Relaxed crystal structures

BaP2 (C2221), relaxed in r2SCAN+rVV10:
{"group": "C222_1", "cell": {"a": 6.529, "b": 9.543, "c": 5.699}, "sites": [["Ba", "4b", 0, 0.2837, 0.25], ["P", "4b", 0, 0.8794, 0.25], ["P", "4a", 0.1862, 0, 0]]}

BaP2 (C2/c), relaxed in r2SCAN+rVV10:
{"group": "C2/c", "cell": {"a": 5.245, "b": 11.177, "c": 5.818, "beta": 102.13}, "sites": [["Ba", "4e", 0, 0.6377, 0.25], ["P", "8f", 0.0879, 0.9186, 0.0963]]}

BaAs2 (C2/c), relaxed in r2SCAN+rVV10:
{"group": "C2/c", "cell": {"a": 5.263, "b": 11.508, "c": 6.289, "beta": 101.5}, "sites": [["Ba", "4e", 0, 0.634, 0.25], ["As", "8f", 0.0986, 0.9114, 0.0926]]}

BaC2 (I4/mmm), relaxed in r2SCANh:
{"group": "I4/mmm", "cell": {"a": 4.375, "c": 7.237}, "sites": [["Ba", "2a", 0, 0, 0], ["C", "4e", 0, 0, 0.4135]]}
